Relaxed surfaces of Nb4O5I10 (C2)

Miller indices refer to the conventional cell with roughly a = 17.9 Å, b = 3.9 Å, c = 17.8 Å, beta = 117.6°. A slab's termination, or an adsorbate's site, needn't be the most stable one. Unless it was free, the lattice is the bulk crystal's, which may come from another functional.

A (10-1) slab (20 I, 8 Nb and 10 O atoms), relaxed in r2SCAN+rVV10:
38
Lattice="3.8893 0 0 0 18.2133 0 0 0 29.5359" pbc="T T F"
I 0.007 8.451 7.206
I 3.877 12.418 7.878
I 0.002 16.249 8.327
I 3.886 1.827 9.033
Nb 0.18 9.944 9.418
O 1.986 10.094 9.379
I 3.856 5.511 9.93
O 1.97 14.175 10.098
Nb 0.15 14.28 10.111
O 0.026 8.651 10.793
Nb 0.142 3.011 11.42
O 1.961 3.119 11.446
I 3.866 11.798 11.626
O 1.973 7.185 12.213
Nb 0.166 7.348 12.152
I 0 15.48 12.486
I 3.877 0.989 13.136
I 3.869 4.847 13.674
I 3.881 8.86 14.36
I 1.937 12.77 15.175
I 1.924 16.784 15.862
I 1.933 2.428 16.4
I 1.944 6.151 17.05
O 0.029 14.446 17.323
Nb 2.111 14.283 17.384
I 1.922 9.833 17.91
O 0.017 0.299 18.089
Nb 2.087 0.407 18.116
O 1.971 12.98 18.742
Nb 2.095 7.351 19.425
O 0.025 7.456 19.438
I 1.911 16.12 19.606
Nb 2.125 11.687 20.117
O 0.041 11.536 20.157
I 1.941 1.59 20.502
I 1.947 5.382 21.209
I 1.933 9.213 21.658
I 1.952 13.18 22.33

A (40-3) slab (30 I, 12 Nb and 15 O atoms), relaxed in r2SCAN+rVV10:
57
Lattice="3.8893 0 0 1.9446 33.0216 0 0 0 30.2323" pbc="T T F"
I 3.923 5.384 7.207
I 1.961 31.128 7.657
I 3.917 9.077 8.855
I 3.889 1.681 9.205
Nb 4.093 6.251 9.736
O 2.012 6.427 9.731
Nb 2.107 31.949 10.188
O 3.927 32.058 10.224
I 3.944 12.762 10.452
O 3.948 4.626 10.684
I 3.813 16.677 10.949
O 2.018 10.206 11.422
Nb 4.088 10.309 11.466
I 1.95 29.697 11.596
I 3.831 23.689 11.742
O 2.007 2.899 11.773
Nb 0.2 3.067 11.752
I 3.904 7.503 12.318
I 3.896 0.325 12.753
I 3.802 19.848 13.122
Nb 3.963 16.966 13.597
O 1.894 17.057 13.651
I 3.807 27.072 13.882
I 3.941 10.807 14.084
I 3.919 4.146 14.195
Nb 4.001 24.208 14.361
O 1.917 24.365 14.384
I 3.812 14.495 14.574
O 3.842 22.483 15.116
I 3.811 30.471 15.659
O 1.917 20.602 15.848
Nb 4.001 20.759 15.871
I 1.975 7.798 16.037
I 1.998 1.136 16.149
I 3.807 17.894 16.35
O 1.894 27.909 16.583
Nb 3.962 28 16.636
I 3.802 25.118 17.11
I 1.952 11.62 17.478
I 1.96 4.441 17.914
Nb 2.145 8.878 18.48
O 3.952 9.046 18.459
I 3.831 21.277 18.49
I 1.95 15.269 18.636
Nb 2.144 1.635 18.766
O 3.963 1.738 18.81
I 3.813 28.288 19.285
O 2.004 7.319 19.548
I 3.945 32.204 19.782
O 3.927 12.909 20.007
Nb 2.106 13.018 20.044
O 3.957 5.518 20.5
Nb 2.149 5.693 20.496
I 1.944 10.264 21.027
I 1.973 2.868 21.377
I 1.961 13.839 22.574
I 1.979 6.56 23.024

A (20-3) slab (20 I, 8 Nb and 10 O atoms), relaxed in r2SCAN+rVV10 with the first 20 atoms held:
38
Lattice="3.8893 0 0 -1.9446 23.8331 0 0 0 29.9386" pbc="T T F"
O 0.029 0 12.01
I 1.899 20.594 12.2
I 1.937 16.844 12.547
I 1.936 13.114 13.309
Nb -1.745 23.024 13.695
O 0.028 22.888 13.798
I 1.914 9.284 14.018
Nb 2.13 18.719 14.4
O 0.02 18.839 14.385
I 1.926 5.281 14.678
I -0.018 1.327 15.26
Nb 2.13 11.723 15.539
O 0.02 11.603 15.554
I 1.914 21.157 15.92
O 0.028 7.553 16.141
Nb 2.144 7.417 16.243
I 1.936 17.327 16.63
I 1.937 13.597 17.392
I 1.899 9.848 17.739
O 1.973 6.608 17.929
I 0.009 6.427 7.098
I -0.013 2.625 7.998
I 1.952 22.52 8.675
Nb 0.151 5.153 9.429
O 1.971 5.045 9.458
O 1.985 0.939 10.213
Nb 0.179 0.805 10.302
I 0 7.11 11.235
I -0.018 3.309 11.714
I 1.927 3.3 18.225
I 0 23.331 18.704
Nb 2.123 5.803 19.637
O 0.04 5.669 19.725
Nb 2.096 1.455 20.51
O 0.027 1.563 20.481
I 1.953 7.921 21.264
I 1.931 3.983 21.941
I 1.954 0.181 22.84

A (20-1) slab (20 I, 8 Nb and 10 O atoms), relaxed in r2SCAN+rVV10:
38
Lattice="3.8893 0 0 1.9446 15.9009 0 0 0 33.34" pbc="T T F"
I 3.89 10.754 7.089
I 1.951 1.667 8.947
Nb 4.031 10.636 9.75
I 3.863 13.563 9.72
O 1.963 10.724 9.83
I 3.883 8.026 10.23
I 1.926 4.712 11.54
Nb 2.119 1.79 11.615
O 3.926 1.947 11.668
O 3.907 15.865 12.07
O 1.974 13.881 12.542
I 3.87 11.125 12.629
Nb 4.056 14.047 12.573
I 1.944 7.786 13.901
O 3.914 5.09 14.338
Nb 2.095 5.181 14.408
I 1.925 2.264 14.464
I 3.885 14.299 15.236
I 1.947 10.82 16.271
I 1.947 5.098 17.069
I 3.884 1.619 18.104
Nb 2.095 10.738 18.932
I 1.925 13.655 18.876
O 3.914 10.828 19.002
I 1.944 8.133 19.439
I 3.87 4.793 20.71
Nb 4.055 1.871 20.767
O 1.974 2.038 20.798
O 0.018 0.054 21.27
O 3.926 13.972 21.672
Nb 2.119 14.128 21.725
I 1.926 11.206 21.8
I 3.883 7.892 23.11
O 1.962 5.194 23.51
I 3.863 2.355 23.62
Nb 4.031 5.282 23.59
I 1.951 14.251 24.393
I 3.89 5.165 26.251

A (001) slab (10 I, 4 Nb and 5 O atoms), relaxed in r2SCAN+rVV10:
19
Lattice="3.8893 0 0 -1.9446 8.8714 0 0 0 30.3443" pbc="T T F"
I 0.006 1.46 7.226
Nb 0.148 2.092 9.808
I -0.005 4.75 9.826
O 1.969 2.028 9.9
I 1.925 8.137 10.443
I -0.022 2.256 12.739
O 0.034 8.348 13.203
Nb -1.773 8.317 13.37
I 1.939 5.662 13.651
O 0.024 0.001 15.172
I -0.007 3.21 16.695
Nb 0.172 0.555 16.975
O 1.978 0.524 17.142
I 1.921 6.616 17.605
I -0.021 0.734 19.901
O 0.022 6.843 20.444
I 1.937 4.121 20.516
Nb 2.091 6.779 20.536
I 1.948 7.41 23.118

A (001) slab (20 I, 8 Nb and 10 O atoms), relaxed in r2SCAN+rVV10 with the first 20 atoms held:
38
Lattice="3.8893 0 0 -1.9446 8.8714 0 0 0 46.2452" pbc="T T F"
O 0.029 0 15.172
I -0.018 3.157 16.708
Nb 0.2 0.522 16.967
O 1.973 0.489 17.134
I 1.899 6.585 17.475
I -0.031 0.616 19.87
I 1.937 4.024 20.235
O 0.02 6.736 20.273
Nb 2.13 6.656 20.365
I 1.936 7.107 22.954
I 1.936 1.754 23.291
Nb 2.13 2.205 25.881
O 0.02 2.125 25.972
I 1.937 4.837 26.01
I -0.031 8.245 26.375
I 1.899 2.276 28.77
O 1.973 8.372 29.111
Nb 0.2 8.339 29.278
I -0.018 5.704 29.537
O 0.029 8.861 31.073
I 0.01 1.472 7.219
Nb 0.152 2.102 9.801
I -0.002 4.76 9.815
O 1.972 2.04 9.897
I 1.927 8.15 10.434
I -0.019 2.269 12.736
O 0.038 8.366 13.199
Nb -1.768 8.334 13.363
I 1.942 5.674 13.609
I 1.942 3.187 32.636
Nb 2.121 0.527 32.882
O 0.038 0.495 33.046
I -0.02 6.592 33.509
I 1.927 0.711 35.811
O 1.971 6.821 36.348
I -0.003 4.101 36.43
Nb 0.151 6.759 36.444
I 0.009 7.389 39.026
